Relaxed structures: Fm-3m Pt(111) on Fm-3m NiSi2(111)

13 cells of Pt(111) on 7 of NiSi2(111), with [4-1-3] along [2-31]; the film is strained by +0.2% and +0.2% in the plane and −0.1% along its normal. The learned potential PET-MAD placed the film on the substrate, for up to three pairs of terminations. DFT then relaxed up to 6 Å on each side of the interface, with the rest of the substrate held and the rest of the film rigid, and the same atoms of each slab alone.

The interface (Ni28Pt78Si56), relaxed in r2SCAN+rVV10:
162
Lattice="-1.9002 9.8737 0 -7.6007 -6.5824 0 0 0 38.4" pbc="T T F"
Si -7.604 -4.384 7.189
Si -5.704 -1.093 7.189
Si -1.903 -1.093 7.189
Si -7.604 2.198 7.189
Si -3.803 2.198 7.189
Si -5.704 5.489 7.189
Si -1.903 5.489 7.189
Ni -5.704 -3.287 7.949
Ni -7.604 0.004 7.949
Ni -3.804 0.004 7.949
Ni -0.004 0.004 7.949
Ni -5.704 3.296 7.949
Ni -1.904 3.296 7.949
Ni -3.804 6.587 7.949
Si -7.604 -2.189 8.669
Si -3.804 -2.189 8.669
Si -5.704 1.102 8.669
Si -1.903 1.102 8.669
Si -7.604 4.393 8.669
Si -3.804 4.393 8.669
Si -1.903 7.684 8.669
Si -5.703 -3.29 10.237
Si -7.603 0.001 10.237
Si -3.803 0.001 10.237
Si -0.003 0.001 10.237
Si -5.703 3.292 10.237
Si -1.903 3.292 10.237
Si -3.803 6.584 10.237
Ni -7.604 -2.193 11.033
Ni -3.803 -2.193 11.033
Ni -5.703 1.099 11.033
Ni -1.903 1.099 11.033
Ni -7.604 4.39 11.033
Ni -3.803 4.39 11.033
Ni -1.903 7.681 11.033
Si -7.603 -4.387 11.783
Si -5.703 -1.096 11.783
Si -1.902 -1.096 11.783
Si -7.603 2.196 11.783
Si -3.802 2.196 11.783
Si -5.703 5.487 11.783
Si -1.902 5.487 11.783
Si -3.8 -2.198 13.347
Si -5.689 1.079 13.348
Si -7.6 4.401 13.349
Si -3.803 4.385 13.35
Si -1.918 7.668 13.348
Si -7.602 -2.198 13.352
Si -1.897 1.091 13.351
Ni -7.603 2.186 14.046
Ni -7.601 -4.381 14.113
Ni -5.69 -1.117 14.128
Ni -1.911 -1.107 14.133
Ni -3.784 2.179 14.102
Ni -5.696 5.494 14.128
Ni -1.914 5.469 14.11
Si -5.693 3.275 14.842
Si -7.606 -0.015 14.852
Si -3.802 -0.008 14.946
Si -9.497 3.289 14.86
Si -1.897 3.28 14.934
Si -5.701 -3.308 14.955
Si -3.791 6.572 14.954
Si -7.6 2.18 16.339
Si -7.591 -4.386 16.488
Si -5.713 -1.121 16.498
Si -1.896 -1.093 16.507
Si -3.793 2.164 16.465
Si -5.685 5.468 16.495
Si -1.916 5.475 16.483
Ni -7.613 0.002 17.082
Ni -9.468 3.284 17.092
Ni -5.706 3.25 17.07
Ni -5.705 -3.335 17.235
Ni -3.823 0.012 17.222
Ni -1.901 3.28 17.203
Ni -3.765 6.573 17.233
Si -3.795 -2.205 17.844
Si -7.659 -2.171 18.029
Si -5.824 1.125 17.996
Si -1.838 1.126 18.02
Si -7.557 4.241 17.996
Si -3.809 4.289 17.995
Si -1.777 7.755 18.002
Pt -7.659 0.546 19.674
Pt -6.069 2.908 19.666
Pt -8.901 3.092 19.68
Pt -0.552 2.343 19.802
Pt -3.285 2.626 19.759
Pt -1.682 4.86 19.832
Pt -5.366 -4.408 19.906
Pt -4.831 0.306 19.888
Pt -2.92 7.368 19.935
Pt -6.484 -1.949 19.983
Pt -2.139 0.044 20.009
Pt -4.488 5.172 19.983
Pt -3.743 -2.199 20.086
Pt -6.238 1.281 22.078
Pt -8.988 1.534 22.104
Pt -7.393 3.785 22.091
Pt -6.687 -3.541 22.24
Pt -7.855 -0.979 22.189
Pt -0.636 0.768 22.195
Pt -3.445 1.042 22.232
Pt -1.844 3.287 22.221
Pt -4.629 3.516 22.171
Pt -3.002 5.804 22.248
Pt -2.259 -1.523 22.292
Pt -5.073 -1.227 22.279
Pt -5.809 6.053 22.281
Pt -4.786 1.975 24.441
Pt -7.545 2.234 24.388
Pt -6.804 -5.12 24.451
Pt -5.221 -2.825 24.492
Pt -7.99 -2.562 24.477
Pt -3.595 -0.542 24.491
Pt -6.392 -0.267 24.454
Pt -1.979 1.724 24.478
Pt -3.174 4.242 24.477
Pt -5.956 4.481 24.461
Pt -1.552 6.553 24.451
Pt -4.337 6.775 24.497
Pt -2.696 9.067 24.462
Pt -5.364 -4.398 26.704
Pt -3.756 -2.119 26.704
Pt -6.533 -1.866 26.704
Pt -2.148 0.159 26.704
Pt -4.926 0.412 26.704
Pt -7.703 0.666 26.704
Pt -0.54 2.438 26.704
Pt -3.318 2.691 26.704
Pt -6.095 2.944 26.704
Pt -8.872 3.197 26.704
Pt -1.71 4.969 26.704
Pt -4.487 5.223 26.704
Pt -2.879 7.501 26.704
Pt -6.68 -3.468 28.949
Pt -2.295 -1.442 28.949
Pt -5.072 -1.189 28.949
Pt -7.849 -0.936 28.949
Pt -0.687 0.836 28.949
Pt -3.464 1.089 28.949
Pt -6.241 1.342 28.949
Pt -9.018 1.596 28.949
Pt -1.856 3.368 28.949
Pt -4.633 3.621 28.949
Pt -7.41 3.874 28.949
Pt -3.026 5.899 28.949
Pt -5.803 6.153 28.949
Pt -6.829 -5.068 31.233
Pt -5.221 -2.789 31.233
Pt -7.998 -2.536 31.233
Pt -3.613 -0.511 31.233
Pt -6.39 -0.257 31.233
Pt -2.005 1.768 31.233
Pt -4.782 2.021 31.233
Pt -7.56 2.274 31.233
Pt -3.175 4.3 31.233
Pt -5.952 4.553 31.233
Pt -1.567 6.578 31.233
Pt -4.344 6.831 31.233
Pt -2.736 9.11 31.233

The strained slab of Fm-3m Pt(111) alone (Pt78), relaxed in r2SCAN+rVV10:
78
Lattice="-1.9002 9.8737 0 -7.6007 -6.5824 0 0 0 25.6" pbc="T T F"
Pt -5.353 -4.466 7.15
Pt -3.745 -2.187 7.15
Pt -6.523 -1.934 7.15
Pt -2.138 0.091 7.15
Pt -4.915 0.344 7.15
Pt -7.692 0.598 7.15
Pt -0.53 2.37 7.15
Pt -3.307 2.623 7.15
Pt -6.084 2.876 7.15
Pt -8.861 3.129 7.15
Pt -1.699 4.902 7.15
Pt -4.476 5.155 7.15
Pt -2.868 7.433 7.15
Pt -6.67 -3.542 9.434
Pt -2.285 -1.517 9.434
Pt -5.062 -1.264 9.434
Pt -7.84 -1.01 9.434
Pt -0.677 0.762 9.434
Pt -3.454 1.015 9.434
Pt -6.232 1.268 9.434
Pt -9.009 1.521 9.434
Pt -1.847 3.293 9.434
Pt -4.624 3.547 9.434
Pt -7.401 3.8 9.434
Pt -3.016 5.825 9.434
Pt -5.793 6.078 9.434
Pt -6.817 -5.147 11.678
Pt -5.209 -2.869 11.678
Pt -7.986 -2.616 11.678
Pt -3.601 -0.59 11.678
Pt -6.378 -0.337 11.678
Pt -1.994 1.688 11.678
Pt -4.771 1.941 11.678
Pt -7.548 2.195 11.678
Pt -3.163 4.22 11.678
Pt -5.94 4.473 11.678
Pt -1.555 6.499 11.678
Pt -4.332 6.752 11.678
Pt -2.724 9.03 11.678
Pt -5.353 -4.472 13.921
Pt -3.745 -2.194 13.921
Pt -6.522 -1.941 13.921
Pt -2.137 0.085 13.921
Pt -4.914 0.338 13.921
Pt -7.691 0.591 13.921
Pt -0.529 2.363 13.921
Pt -3.306 2.616 13.921
Pt -6.084 2.869 13.921
Pt -8.861 3.123 13.921
Pt -1.699 4.895 13.921
Pt -4.476 5.148 13.921
Pt -2.868 7.427 13.921
Pt -6.668 -3.543 16.166
Pt -2.283 -1.517 16.166
Pt -5.061 -1.264 16.166
Pt -7.838 -1.011 16.166
Pt -0.675 0.761 16.166
Pt -3.453 1.015 16.166
Pt -6.23 1.268 16.166
Pt -9.007 1.521 16.166
Pt -1.845 3.293 16.166
Pt -4.622 3.546 16.166
Pt -7.399 3.8 16.166
Pt -3.014 5.825 16.166
Pt -5.791 6.078 16.166
Pt -6.817 -5.142 18.45
Pt -5.21 -2.864 18.45
Pt -7.987 -2.611 18.45
Pt -3.602 -0.585 18.45
Pt -6.379 -0.332 18.45
Pt -1.994 1.693 18.45
Pt -4.771 1.947 18.45
Pt -7.548 2.2 18.45
Pt -3.163 4.225 18.45
Pt -5.94 4.478 18.45
Pt -1.555 6.504 18.45
Pt -4.333 6.757 18.45
Pt -2.725 9.035 18.45
